Relaxed point defects in AgSb2S3Cl (P21/m)

Each is one defect in a periodic cell, named by the atoms that it adds and removes. Nearby atoms may have rearranged, and its site needn't be the most stable one. Unless it was free, the lattice is the bulk crystal's, which may come from another functional.

Cl in place of one S atom (Ag8Cl9S23Sb16, charge +1), loosely relaxed in r2SCAN:
56
Lattice="7.7989 -7.833 0.015 -7.7989 -7.833 -0.015 -5.7768 0 -10.569" pbc="T T T"
Sb 0.386 -8.919 -10.071
Sb -7.367 -12.722 -10.048
Sb -7.361 -8.894 -10.045
Sb -7.344 -4.916 -9.96
Cl -2.999 -12.923 -9.459
Cl -10.815 -8.739 -9.464
Cl -2.973 -8.723 -9.428
Cl -2.988 -5.07 -9.441
S -5.879 -10.807 -9.132
S -5.826 -6.899 -9.087
S 1.89 -6.909 -9.1
S -5.892 -3.01 -9.137
S -8.056 -8.809 -6.953
S -8.018 -5.052 -7.03
Sb -9.84 -6.824 -6.855
Sb -2.192 -10.553 -6.798
Sb -2.067 -2.916 -6.82
S -0.253 -8.825 -6.748
Sb -2.023 -6.746 -6.727
S -0.208 -4.889 -6.723
Ag -5.884 -2.8 -6.569
Ag -5.954 -10.725 -6.485
Ag 2.014 -6.838 -6.524
S -4.115 -12.678 -6.178
Ag -6.065 -6.604 -6.221
S -4.06 -1.023 -6.153
S -4.031 -8.832 -6.133
S -4.008 -4.84 -6.129
Ag 0.48 -12.265 -4.662
Ag -7.191 -8.851 -4.549
S -1.772 -14.697 -4.353
S -1.805 -10.879 -4.351
S -1.784 -6.859 -4.254
S -1.763 -2.839 -4.345
Ag 0.266 -8.942 -4.217
Ag 0.277 -4.8 -4.186
Sb -3.602 -12.597 -3.796
Sb 4.37 -8.808 -3.772
Sb -3.654 -8.621 -3.653
Cl 2.02 -6.893 -3.711
Sb -3.704 -4.89 -3.673
S -5.507 -6.86 -3.65
S 2.145 -10.857 -3.473
S -5.7 -10.763 -3.533
S -0.044 -12.754 -1.475
S 0.022 -8.901 -1.484
S 0.001 -4.933 -1.473
S -0.037 -1.063 -1.494
Cl -2.899 -6.943 -1.116
Cl 4.966 -6.91 -1.089
Cl -2.906 -10.816 -1.004
Cl -2.917 -2.945 -1.017
Sb 1.496 -10.854 -0.855
Sb 1.496 -2.987 -0.918
Sb -6.113 -6.918 -0.323
Sb 1.721 -6.893 -0.315

Cl in place of one Ag atom (Ag7Cl9S24Sb16, charge -2), loosely relaxed in r2SCAN:
56
Lattice="7.7989 -7.833 0.015 -7.7989 -7.833 -0.015 -5.7768 0 -10.569" pbc="T T T"
Sb -7.371 -12.748 -10.155
Sb -7.382 -4.981 -10.09
Sb 0.49 -8.97 -9.818
Cl -2.84 -8.868 -9.599
Cl -10.728 -8.796 -9.641
Sb -7.292 -8.835 -9.613
Cl -2.993 -12.809 -9.492
Cl -2.879 -4.905 -9.469
S -5.807 -14.781 -9.171
S -5.693 -2.986 -9.192
S -5.709 -10.757 -9.12
S -5.843 -6.875 -8.997
S -0.205 -9.332 -7.37
S -7.952 -8.858 -7.055
S -0.341 -4.449 -7.118
Sb -2.198 -10.855 -6.974
S -8.194 -4.938 -6.941
Sb -2.218 -2.771 -6.908
Sb -10.131 -6.734 -6.783
Sb -1.712 -6.53 -6.694
Ag -5.933 -6.774 -6.353
S -4.081 -8.805 -6.262
S -3.918 -4.923 -6.259
Ag -6.134 -10.594 -6.171
S -4.111 -12.85 -6.078
Ag 1.637 -10.46 -6.115
S -4.146 -0.891 -6.032
Cl 0.832 -6.929 -5.851
S -1.712 -10.596 -4.523
S -1.711 -2.887 -4.465
S -1.705 -14.787 -4.387
Ag 0.325 -12.75 -4.436
Ag -7.533 -8.788 -4.296
Ag 0.288 -4.768 -4.273
S -1.857 -6.828 -4.212
Ag 0.258 -8.838 -4.102
Sb -3.609 -8.83 -3.889
Sb -3.763 -4.929 -3.772
S -5.615 -6.737 -3.704
Sb -3.669 -12.752 -3.647
S -5.535 -10.957 -3.637
S 2.207 -10.772 -3.635
Sb 4.236 -8.856 -3.65
S 2.446 -6.81 -3.193
S 0.186 -1.079 -1.617
S 0.053 -12.71 -1.53
S 0.125 -8.791 -1.451
S 0.071 -4.969 -1.487
Cl -2.776 -10.857 -1.08
Cl -2.79 -3.118 -1.114
Cl -2.809 -6.776 -1.028
Cl 5.072 -6.752 -1.026
Sb 1.59 -10.761 -0.655
Sb 1.695 -6.907 -0.654
Sb 1.631 -2.988 -0.672
Sb -6.256 -6.946 -0.639

Cl in place of one Sb atom (Ag8Cl9S24Sb15, charge -2), loosely relaxed in r2SCAN:
56
Lattice="7.7989 -7.833 0.015 -7.7989 -7.833 -0.015 -5.7768 0 -10.569" pbc="T T T"
Sb -7.373 -12.592 -10.084
Sb 0.401 -8.775 -10.095
Sb -7.335 -4.834 -9.839
Sb -7.327 -8.775 -9.712
Cl -2.995 -12.801 -9.467
Cl -10.807 -8.651 -9.474
Cl -2.949 -8.738 -9.523
Cl -2.964 -4.829 -9.515
S -5.909 -14.617 -9.201
S -5.812 -10.768 -9.156
S -5.834 -2.825 -9.163
S -5.855 -6.803 -8.951
S -0.422 -4.957 -7.02
S -7.745 -9.19 -6.853
S -0.409 -8.719 -6.919
Sb -2.312 -6.89 -6.892
Sb -1.976 -10.756 -6.802
Ag 2.608 -6.87 -6.817
S -7.797 -4.503 -6.841
Sb -1.998 -2.933 -6.803
Cl -9.83 -6.881 -6.625
Ag -5.939 -3.012 -6.39
Ag -6.033 -10.86 -6.322
Ag -6.082 -6.981 -6.276
S -4.295 -12.537 -6.065
S -4.132 -8.787 -6.111
S -4.12 -4.961 -6.108
S -4.326 -1.207 -6.086
Ag 0.635 -5.633 -4.91
Ag 0.733 -8.673 -4.669
S -1.873 -14.678 -4.6
S -1.847 -6.847 -4.403
Ag -7.467 -5.296 -4.419
S -1.831 -10.733 -4.325
S -1.802 -2.914 -4.335
Ag -7.647 -8.745 -4.236
Sb -3.785 -12.662 -3.701
Sb 4.069 -9.052 -3.713
Sb -3.669 -8.932 -3.705
Sb -3.648 -5.124 -3.714
S -5.625 -6.823 -3.475
S -5.595 -10.715 -3.43
S 2.062 -10.662 -3.428
S 2.146 -6.773 -3.344
S 0.035 -12.646 -1.507
S 0.049 -0.929 -1.494
S -0.055 -8.715 -1.377
S -0.029 -4.843 -1.38
Cl 5.054 -6.825 -1.209
Cl -2.841 -10.662 -1.024
Cl -2.823 -6.769 -0.999
Cl -2.835 -2.911 -1.031
Sb 1.547 -10.666 -0.805
Sb 1.549 -6.801 -0.672
Sb 1.571 -2.904 -0.663
Sb -6.1 -6.767 -0.493

Cl in place of one Sb atom (Ag8Cl9S24Sb15, charge -4), loosely relaxed in r2SCAN:
56
Lattice="7.7989 -7.833 0.015 -7.7989 -7.833 -0.015 -5.7768 0 -10.569" pbc="T T T"
Sb -7.425 -12.544 -10.018
Sb 0.384 -8.944 -10.037
Cl -3.158 -12.517 -9.65
Cl -10.95 -9.013 -9.687
Cl -2.987 -8.879 -9.463
Cl -2.977 -4.848 -9.476
S -5.87 -10.667 -9.193
Sb -7.645 -8.595 -9.248
Sb -7.559 -4.99 -9.242
S -5.838 -3.016 -9.194
S -5.863 -14.681 -9.146
S -5.891 -6.831 -8.983
Cl -9.341 -6.856 -8.168
Ag -4.357 -14.682 -7.172
S -0.25 -8.786 -6.904
S -0.239 -4.947 -6.883
Sb -2.105 -10.627 -6.788
S -7.65 -9.159 -6.771
Sb -2.064 -6.851 -6.83
S -7.615 -4.557 -6.759
Sb -2.116 -3.099 -6.795
Ag -5.989 -10.925 -6.244
S -3.938 -8.837 -6.169
S -3.933 -4.876 -6.18
Ag -6.039 -2.726 -6.18
S -4.1 -1.185 -6.162
S -4.111 -12.527 -6.135
Ag -6.984 -6.86 -5.811
S -1.884 -14.694 -4.394
S -1.738 -6.863 -4.397
Ag 0.268 -4.97 -4.351
S -1.746 -2.907 -4.351
S -1.736 -10.818 -4.35
Ag 0.25 -8.773 -4.338
Ag 0.108 -12.637 -3.956
Ag -7.638 -9.011 -4.018
Sb -3.531 -12.824 -3.769
Sb 4.264 -8.751 -3.778
Sb -3.712 -8.768 -3.678
S -5.536 -6.853 -3.699
S 2.231 -6.847 -3.694
Sb -3.751 -4.93 -3.683
S 2.181 -10.999 -3.522
S -5.573 -10.567 -3.515
S -0.028 -8.704 -1.711
S -0.014 -4.986 -1.707
S 0.008 -12.703 -1.384
S 0.02 -0.992 -1.414
Sb 1.529 -6.857 -1.194
Cl -2.819 -10.851 -1.055
Cl -3.053 -6.838 -1.075
Cl 4.942 -6.871 -0.963
Cl -2.815 -2.837 -1.049
Sb 1.487 -10.59 -0.665
Sb 1.515 -3.109 -0.71
Sb -6.216 -6.843 -0.465

S in place of one Cl atom (Ag8Cl7S25Sb16, charge -1), relaxed in r2SCAN:
56
Lattice="7.7989 -7.833 0.015 -7.7989 -7.833 -0.015 -5.7768 0 -10.569" pbc="T T T"
Sb -7.549 -12.84 -10.305
Sb 0.24 -8.692 -10.292
Sb -7.334 -8.752 -9.66
Sb -7.33 -4.946 -9.674
Cl -3.044 -12.738 -9.488
Cl -10.844 -8.797 -9.508
Cl -2.844 -4.883 -9.468
Cl -2.839 -8.84 -9.448
S -5.909 -14.682 -9.208
S -5.77 -10.611 -9.043
S -5.797 -6.854 -8.994
S -5.759 -3.106 -9.047
S -7.927 -8.89 -6.999
S -7.924 -4.842 -7.003
Sb -2.008 -3.077 -6.854
Sb -2.029 -10.608 -6.835
S -0.165 -8.814 -6.753
Sb -2.035 -6.854 -6.783
Sb -9.968 -6.821 -6.814
S -0.166 -4.899 -6.78
Ag 1.876 -6.866 -6.561
Ag -5.971 -3.003 -6.359
Ag -6.018 -10.637 -6.301
Ag -6.143 -6.806 -6.275
S -4.042 -12.801 -6.226
S -3.945 -8.794 -6.193
S -3.951 -4.923 -6.201
S -4.037 -0.908 -6.231
S -1.651 -14.673 -4.413
S -1.766 -10.824 -4.37
S -1.771 -2.907 -4.381
S -1.792 -6.85 -4.303
Ag 0.199 -12.715 -4.174
Ag -7.638 -8.819 -4.173
Ag 0.265 -8.85 -4.156
Ag 0.331 -4.938 -4.223
Sb -3.7 -12.621 -3.785
Sb 4.106 -8.954 -3.784
S -5.555 -10.78 -3.728
S 2.239 -10.757 -3.726
Sb -3.705 -8.738 -3.714
S -5.577 -6.866 -3.733
Sb -3.689 -4.983 -3.727
S 2.106 -6.857 -3.555
S 0.098 -12.648 -1.468
S 0.006 -8.769 -1.462
S 0.02 -4.95 -1.467
S 0.098 -1.067 -1.462
Cl -2.852 -10.872 -1.161
Cl -2.848 -2.824 -1.176
Cl -2.985 -6.853 -1.114
S 5.039 -6.856 -1.099
Sb 1.607 -6.868 -1.009
Sb 1.546 -10.656 -0.462
Sb -6.198 -6.868 -0.484
Sb 1.559 -3.076 -0.47

S in place of one Ag atom (Ag7Cl8S25Sb16, charge +3), loosely relaxed in r2SCAN:
56
Lattice="7.7989 -7.833 0.015 -7.7989 -7.833 -0.015 -5.7768 0 -10.569" pbc="T T T"
Sb -7.331 -8.908 -10.073
Sb -7.419 -4.9 -10.123
Sb -7.329 -12.757 -10.049
Sb 0.463 -8.828 -10.023
Cl -2.96 -12.887 -9.485
Cl -10.743 -8.756 -9.514
Cl -2.932 -8.737 -9.495
Cl -2.986 -5.092 -9.471
S -5.804 -10.811 -9.166
S -5.843 -6.954 -9.176
S -5.81 -2.988 -9.158
S -5.802 -14.712 -9.118
Sb -2.017 -10.628 -6.863
S -7.921 -8.774 -6.936
Sb -9.623 -6.87 -6.839
S -7.914 -4.986 -6.828
Sb -1.985 -2.882 -6.846
S -0.192 -9.044 -6.745
Sb -2.047 -6.638 -6.748
S -0.207 -4.759 -6.674
Ag -5.858 -10.648 -6.52
Ag -5.859 -6.773 -6.542
Ag -5.931 -2.83 -6.463
S -3.951 -8.799 -6.262
S -4.001 -1.059 -6.26
S -3.949 -4.837 -6.243
S -4.369 -12.88 -6.132
S 2.179 -6.639 -5.849
S -1.918 -10.901 -4.376
S -1.815 -14.726 -4.343
S -1.779 -6.847 -4.301
S -1.769 -2.792 -4.347
Ag 0.145 -12.668 -4.192
Ag 0.07 -8.838 -4.142
Ag -7.569 -8.713 -4.143
Ag 0.027 -4.765 -4.02
S 1.952 -6.882 -3.892
S -5.618 -6.83 -3.865
S -5.677 -10.708 -3.782
Sb 4.241 -8.832 -3.843
Sb -3.77 -8.636 -3.789
S 2.095 -10.893 -3.658
Sb -3.866 -4.899 -3.746
Sb -3.781 -12.427 -3.608
S 0.016 -12.763 -1.485
S 0.047 -8.926 -1.526
S 0.054 -4.917 -1.449
S 0.036 -1.038 -1.442
Cl -2.915 -10.932 -1.138
Cl 5.035 -6.93 -1.089
Cl -2.788 -6.847 -1.111
Cl -2.838 -2.982 -1.023
Sb 1.546 -10.854 -0.853
Sb 1.497 -2.963 -0.641
Sb -6.075 -6.891 -0.369
Sb 1.751 -6.936 -0.334

S in place of one Ag atom (Ag7Cl8S25Sb16, charge +1), loosely relaxed in r2SCAN:
56
Lattice="7.7989 -7.833 0.015 -7.7989 -7.833 -0.015 -5.7768 0 -10.569" pbc="T T T"
Sb 0.451 -8.886 -10.078
Sb -7.319 -12.787 -10.036
Sb -7.398 -8.958 -9.976
Sb -7.426 -4.937 -10.045
Cl -3.016 -12.939 -9.467
Cl -10.835 -8.786 -9.502
Cl -3.02 -5.074 -9.457
Cl -2.997 -8.819 -9.428
S -5.886 -3.026 -9.201
S -5.874 -10.865 -9.119
S 1.949 -6.951 -9.083
S -5.939 -6.957 -9.004
S -8.073 -4.939 -7.014
S -0.356 -4.918 -7.018
Sb -2.222 -10.606 -6.858
S -8.038 -8.894 -6.939
S -0.373 -8.789 -6.94
Sb -2.187 -6.717 -6.857
Sb -2.111 -2.805 -6.893
Sb -9.924 -6.708 -6.837
Ag -5.732 -2.713 -6.699
Ag -6.006 -10.635 -6.487
Ag -6.09 -6.665 -6.313
S -4.095 -8.872 -6.171
S -4.129 -4.826 -6.212
S -4.023 -12.706 -6.13
S -3.961 -0.974 -6.062
S 1.456 -6.878 -4.771
Ag 0.641 -12.214 -4.726
Ag 0.485 -9.164 -4.653
Ag 0.42 -4.628 -4.636
S -1.602 -14.654 -4.365
S -1.699 -10.719 -4.414
Ag -7.31 -8.7 -4.438
S -1.677 -3.06 -4.43
S -1.93 -6.799 -4.345
Sb -3.492 -12.492 -3.756
Sb -3.65 -4.867 -3.8
Sb 4.549 -8.702 -3.698
Sb -3.721 -8.579 -3.713
S -5.595 -6.883 -3.68
S -5.653 -10.889 -3.573
S 2.139 -10.662 -3.448
S 2.646 -6.843 -3.168
S -0.014 -12.774 -1.513
S -0.016 -5.024 -1.475
S 0.001 -1.112 -1.536
S -0.045 -8.893 -1.443
Cl -2.89 -6.921 -1.122
Cl 4.965 -6.949 -1.09
Cl -2.91 -10.857 -1.026
Cl -2.882 -3.044 -1.044
Sb 1.479 -10.836 -0.879
Sb 1.494 -3.072 -0.869
Sb -6.151 -6.935 -0.395
Sb 1.585 -6.975 -0.263

S in place of one Ag atom (Ag7Cl8S25Sb16, charge +2, atomic moments summing to 0.7 μB), relaxed in r2SCAN:
56
Lattice="7.7989 -7.833 0.015 -7.7989 -7.833 -0.015 -5.7768 0 -10.569" pbc="T T T"
Sb -7.324 -12.771 -10.054
Sb -7.328 -8.917 -10.053
Sb -7.394 -4.9 -10.064
Sb 0.482 -8.859 -10.03
Cl -2.972 -12.892 -9.492
Cl -10.742 -8.753 -9.523
Cl -2.939 -8.756 -9.489
Cl -2.981 -5.118 -9.467
S -5.812 -10.821 -9.178
S -5.818 -3.003 -9.153
S -5.801 -14.732 -9.12
S -5.83 -6.963 -9.148
S -7.95 -8.794 -6.975
Sb -9.665 -6.884 -6.873
S -7.944 -5.011 -6.913
Sb -2.055 -2.88 -6.873
Sb -2.068 -10.581 -6.846
S -0.22 -9.011 -6.777
Sb -2.052 -6.62 -6.75
S -0.248 -4.791 -6.704
Ag -5.905 -10.614 -6.515
Ag -5.922 -6.738 -6.456
Ag -5.958 -2.798 -6.465
S -4.004 -8.819 -6.205
S -3.974 -4.849 -6.214
S -3.991 -1.091 -6.241
S -4.369 -12.786 -6.096
S 2.144 -6.555 -5.842
S -1.773 -14.736 -4.375
S -1.893 -10.909 -4.378
S -1.76 -2.821 -4.38
Ag 0.213 -12.652 -4.291
S -1.783 -6.862 -4.3
Ag 0.168 -8.801 -4.191
Ag -7.496 -8.721 -4.231
Ag 0.078 -4.732 -4.054
S 2.009 -6.878 -3.868
Sb 4.296 -8.8 -3.835
S -5.574 -6.828 -3.767
Sb -3.717 -8.589 -3.74
Sb -3.819 -4.86 -3.715
Sb -3.755 -12.437 -3.598
S 2.085 -10.907 -3.633
S -5.685 -10.751 -3.604
S -0.003 -12.777 -1.507
S 0.032 -8.927 -1.537
S 0.035 -4.942 -1.45
S 0.033 -1.06 -1.478
Cl -2.911 -10.919 -1.097
Cl -2.82 -6.867 -1.112
Cl 5.031 -6.926 -1.099
Cl -2.846 -2.997 -1.01
Sb 1.526 -10.866 -0.9
Sb 1.503 -2.991 -0.742
Sb -6.071 -6.898 -0.372
Sb 1.736 -6.951 -0.33

Ag in place of one Cl atom (Ag9Cl7S24Sb16, charge +2), loosely relaxed in r2SCAN:
56
Lattice="7.7989 -7.833 0.015 -7.7989 -7.833 -0.015 -5.7768 0 -10.569" pbc="T T T"
Sb -7.475 -8.861 -10.195
Ag -1.503 -6.859 -10.071
Sb -7.427 -4.772 -10.136
Cl -2.855 -12.614 -9.552
Cl -10.654 -8.954 -9.563
Sb -7.138 -12.917 -9.505
Cl -3.007 -8.889 -9.52
Sb 0.654 -8.613 -9.527
Cl -2.972 -4.795 -9.525
S -5.876 -6.812 -9.236
S -5.756 -2.857 -9.169
S -5.767 -10.851 -9.129
S -5.474 -14.698 -8.906
S -0.065 -8.884 -7.093
S -8.015 -4.89 -6.973
S -0.049 -4.844 -7.046
Sb -2.153 -10.955 -6.886
S -8.001 -8.788 -6.926
Sb -9.865 -6.886 -6.882
Sb -2.116 -2.771 -6.86
Sb -2.347 -6.829 -6.792
Ag -6.092 -6.835 -6.501
S -3.986 -12.709 -6.231
Ag -6.208 -10.837 -6.196
S -4.086 -8.714 -6.234
S -4.057 -4.967 -6.22
S -3.953 -0.989 -6.209
Ag 1.363 -6.906 -6.067
Ag 1.452 -10.642 -6.035
S -1.654 -6.824 -4.451
S -1.739 -14.673 -4.409
S -1.748 -10.743 -4.436
S -1.717 -2.961 -4.41
Ag 0.303 -12.871 -4.335
Ag -7.536 -8.853 -4.27
Ag 0.094 -8.841 -4.169
Ag 0.2 -4.885 -4.233
Sb -3.666 -12.79 -3.779
Sb -3.645 -8.94 -3.803
Sb -3.646 -4.849 -3.767
S 2.34 -10.773 -3.684
S -5.496 -10.745 -3.708
Sb 4.155 -8.855 -3.733
S 2.282 -6.858 -3.717
S -5.58 -6.814 -3.656
S -7.712 -8.726 -1.568
S 0.073 -12.82 -1.528
S 0.027 -8.834 -1.526
S 0.015 -4.844 -1.544
Cl -2.746 -10.734 -1.119
Sb -6.121 -6.854 -1.124
Cl -2.769 -6.887 -1.061
Cl -2.775 -2.905 -1.099
Sb 1.365 -6.84 -0.712
Sb 1.64 -10.954 -0.558
Sb 1.653 -2.786 -0.625

Ag in place of one Cl atom (Ag9Cl7S24Sb16, charge -4), loosely relaxed in r2SCAN:
56
Lattice="7.7989 -7.833 0.015 -7.7989 -7.833 -0.015 -5.7768 0 -10.569" pbc="T T T"
Sb -7.228 -8.861 -9.892
Sb -0.21 -8.144 -9.77
Sb -7.358 -4.9 -9.797
Sb -0.1 -5.375 -9.687
Cl -2.841 -12.71 -9.543
Cl -2.853 -8.648 -9.538
Cl -10.849 -8.816 -9.397
Cl -2.987 -4.95 -9.428
S -5.803 -14.57 -9.231
S -5.655 -10.607 -9.074
S -5.949 -6.854 -9.04
S -5.874 -3.012 -8.991
S -7.864 -9.071 -6.931
S -7.954 -4.782 -6.912
Sb -2.012 -2.872 -6.86
Sb -2.149 -10.9 -6.842
S -0.088 -8.629 -6.787
Sb -2.025 -6.937 -6.796
S -0.232 -4.882 -6.818
Sb -9.941 -6.765 -6.664
Ag 1.957 -6.875 -6.552
Ag -5.967 -10.886 -6.402
Ag -5.974 -6.912 -6.409
S -3.876 -12.789 -6.251
Ag -5.951 -2.914 -6.326
S -4 -8.864 -6.201
S -4.048 -4.928 -6.168
S -3.901 -0.887 -6.061
S -1.741 -10.781 -4.408
S -1.744 -2.955 -4.369
Ag 0.382 -12.771 -4.298
Ag -7.467 -8.872 -4.264
S -9.215 -6.903 -4.318
S -1.81 -6.903 -4.311
Ag 0.261 -9.005 -4.179
Ag 0.053 -4.911 -4.177
S -5.606 -10.836 -3.766
Sb -3.594 -9.071 -3.756
S 1.895 -6.771 -3.777
S 2.26 -10.657 -3.673
S -5.552 -6.885 -3.719
Sb -3.702 -5.191 -3.747
Sb 4.24 -9.141 -3.554
Sb -4.163 -12.779 -2.957
Ag 5.69 -6.797 -1.743
S 0.146 -12.717 -1.629
S -7.681 -8.692 -1.572
S -0.132 -9.037 -1.501
S -0.029 -4.732 -1.432
Cl -3.144 -10.84 -1.266
Cl -2.883 -2.877 -1.266
Sb 1.853 -6.358 -1.196
Cl -2.788 -6.875 -1.088
Sb -6.215 -6.751 -0.776
Sb 1.47 -10.721 -0.616
Sb 1.416 -2.723 -0.37

Ag in place of one Cl atom (Ag9Cl7S24Sb16, charge +1, atomic moments summing to 0.6 μB), loosely relaxed in r2SCAN:
56
Lattice="7.7989 -7.833 0.015 -7.7989 -7.833 -0.015 -5.7768 0 -10.569" pbc="T T T"
Sb -7.434 -8.848 -10.141
Ag -1.458 -6.85 -10.148
Sb -7.407 -4.789 -10.122
Sb -7.196 -12.92 -9.573
Sb 0.607 -8.572 -9.569
Cl -2.916 -12.577 -9.514
Cl -10.73 -8.963 -9.521
Cl -2.962 -8.877 -9.525
Cl -2.946 -4.817 -9.506
S -5.854 -6.832 -9.232
S -5.752 -10.675 -9.118
S -5.737 -3.014 -9.136
S -5.545 -14.666 -8.938
S -0.093 -8.843 -7.088
S -7.993 -4.882 -6.961
S -0.086 -4.858 -7.05
Sb -2.127 -10.937 -6.887
S -7.984 -8.814 -6.94
Sb -9.859 -6.894 -6.871
Sb -2.108 -2.817 -6.865
Sb -2.308 -6.839 -6.803
Ag -6.092 -6.865 -6.473
S -3.955 -12.719 -6.234
Ag -6.2 -10.848 -6.233
S -4.07 -8.718 -6.227
S -4.047 -4.969 -6.218
S -3.933 -0.987 -6.207
Ag 1.477 -10.642 -6.096
Ag 1.384 -6.885 -6.088
S -1.708 -14.687 -4.406
S -1.742 -10.736 -4.428
S -1.681 -6.842 -4.43
S -1.717 -2.967 -4.411
Ag 0.3 -12.848 -4.319
Ag -7.537 -8.871 -4.256
Ag 0.139 -8.847 -4.194
Ag 0.197 -4.893 -4.245
Sb -3.675 -12.769 -3.774
Sb -3.64 -8.939 -3.791
Sb -3.661 -4.88 -3.761
S -5.487 -10.783 -3.744
S 2.334 -10.755 -3.715
Sb 4.163 -8.872 -3.732
S 2.278 -6.851 -3.717
S -5.585 -6.812 -3.647
S -7.697 -8.729 -1.568
S 0.007 -4.876 -1.554
S 0.065 -12.798 -1.526
S 0.007 -8.806 -1.543
Cl -2.758 -10.722 -1.113
Cl -2.83 -6.865 -1.085
Sb -6.141 -6.84 -1.094
Cl -2.76 -2.934 -1.108
Sb 1.371 -6.844 -0.73
Sb 1.62 -10.901 -0.504
Sb 1.635 -2.814 -0.531

Ag in place of one Cl atom (Ag9Cl7S24Sb16, charge -3, atomic moments summing to 0.5 μB), relaxed in r2SCAN:
56
Lattice="7.7989 -7.833 0.015 -7.7989 -7.833 -0.015 -5.7768 0 -10.569" pbc="T T T"
Sb -7.278 -8.791 -10.047
Sb -0.24 -8.05 -9.919
Sb -7.266 -4.886 -9.919
Cl -2.914 -8.717 -9.572
Sb -0.125 -5.27 -9.524
Cl -2.936 -12.692 -9.403
Cl -10.811 -8.809 -9.373
Cl -2.9 -4.888 -9.329
S -5.85 -14.62 -9.228
S -5.751 -10.593 -9.105
S -5.86 -6.827 -9.15
S -5.857 -2.971 -9.045
Sb -1.937 -10.847 -6.793
S -7.911 -8.898 -6.759
Sb -2.012 -6.998 -6.755
S -0.144 -4.888 -6.751
S -7.896 -4.844 -6.785
Sb -2.003 -2.937 -6.775
Sb -9.766 -6.933 -6.68
Ag -5.85 -10.821 -6.552
S -0.11 -8.847 -6.563
Ag 1.997 -7.026 -6.619
Ag -5.85 -6.917 -6.583
Ag -5.792 -2.979 -6.453
S -3.963 -12.851 -6.272
S -3.923 -8.816 -6.236
S -3.925 -4.941 -6.216
S -3.891 -0.957 -6.083
S -1.905 -10.881 -4.306
S -1.833 -6.912 -4.264
S -1.772 -2.983 -4.292
S -1.643 -14.718 -4.212
Ag 0.226 -12.756 -4.15
Ag -7.613 -8.862 -4.095
Ag 0.032 -4.937 -4.123
Ag 0.134 -8.989 -4.015
S -5.637 -10.792 -3.893
Sb -3.924 -12.674 -3.787
S 2.215 -10.756 -3.758
Sb -3.749 -8.915 -3.754
S -5.596 -6.894 -3.848
S 1.938 -6.757 -3.766
Sb -3.757 -5.122 -3.755
Sb 4.164 -9.155 -3.576
S 0.03 -12.763 -1.569
Ag 5.278 -6.446 -1.612
S 0.031 -8.951 -1.485
S -7.641 -8.745 -1.516
S 0.097 -4.764 -1.454
Cl -3.045 -10.756 -1.19
Sb 1.926 -6.5 -1.236
Cl -2.91 -2.943 -1.241
Cl -2.798 -6.846 -1.119
Sb -6.303 -6.757 -0.738
Sb 1.524 -10.801 -0.503
Sb 1.562 -2.734 -0.338

Ag in place of one S atom (Ag9Cl8S23Sb16, charge +1), loosely relaxed in r2SCAN:
56
Lattice="7.7989 -7.833 0.015 -7.7989 -7.833 -0.015 -5.7768 0 -10.569" pbc="T T T"
Sb -7.375 -4.815 -10.084
Sb -7.385 -8.699 -10.037
Sb 0.438 -8.64 -9.974
Sb -7.309 -12.654 -9.919
Cl -2.928 -12.496 -9.501
Cl -3.001 -8.847 -9.502
Cl -3.014 -4.669 -9.493
Cl -10.768 -8.865 -9.43
S -5.881 -6.749 -9.171
S -5.851 -14.593 -9.063
S -5.83 -10.7 -9.061
S -5.844 -2.796 -9.124
S -0.29 -8.751 -6.956
S -0.215 -4.841 -6.907
S -7.941 -4.67 -6.94
Sb -2.09 -10.903 -6.808
S -7.921 -8.902 -6.758
Sb -2.167 -6.978 -6.826
Sb -1.952 -2.971 -6.771
Ag -5.864 -6.962 -6.606
Ag -5.834 -3.022 -6.46
Ag -6.007 -10.816 -6.351
Sb -9.816 -6.953 -6.302
Ag 1.678 -6.999 -6.288
S -3.994 -12.831 -6.162
S -4.067 -8.786 -6.174
S -4.107 -4.931 -6.136
S -3.969 -0.879 -6.111
Ag -7.33 -5.348 -4.69
Ag 0.462 -9.248 -4.587
S -1.81 -6.864 -4.369
Ag 0.262 -5.102 -4.363
S -1.77 -10.748 -4.334
S -1.764 -3.008 -4.284
Ag -7.467 -8.92 -4.192
Sb -3.599 -9.065 -3.754
Sb -3.865 -12.802 -3.714
S -5.563 -10.816 -3.724
Sb 4.136 -9.115 -3.694
Sb -3.637 -5.094 -3.736
S 2.101 -6.753 -3.551
Ag -1.647 -14.75 -3.494
S 2.236 -10.672 -3.524
S -5.735 -6.786 -3.497
S -0.039 -12.658 -1.47
S -0.044 -8.725 -1.478
S -7.822 -8.612 -1.535
S -0.009 -4.821 -1.489
Cl -2.868 -10.659 -1.105
Cl -2.83 -2.829 -1.124
Cl -2.884 -6.8 -0.985
Cl 4.893 -6.767 -1.005
Sb 1.433 -6.785 -0.857
Sb -6.306 -6.72 -0.887
Sb 1.692 -10.685 -0.379
Sb 1.772 -2.821 -0.301
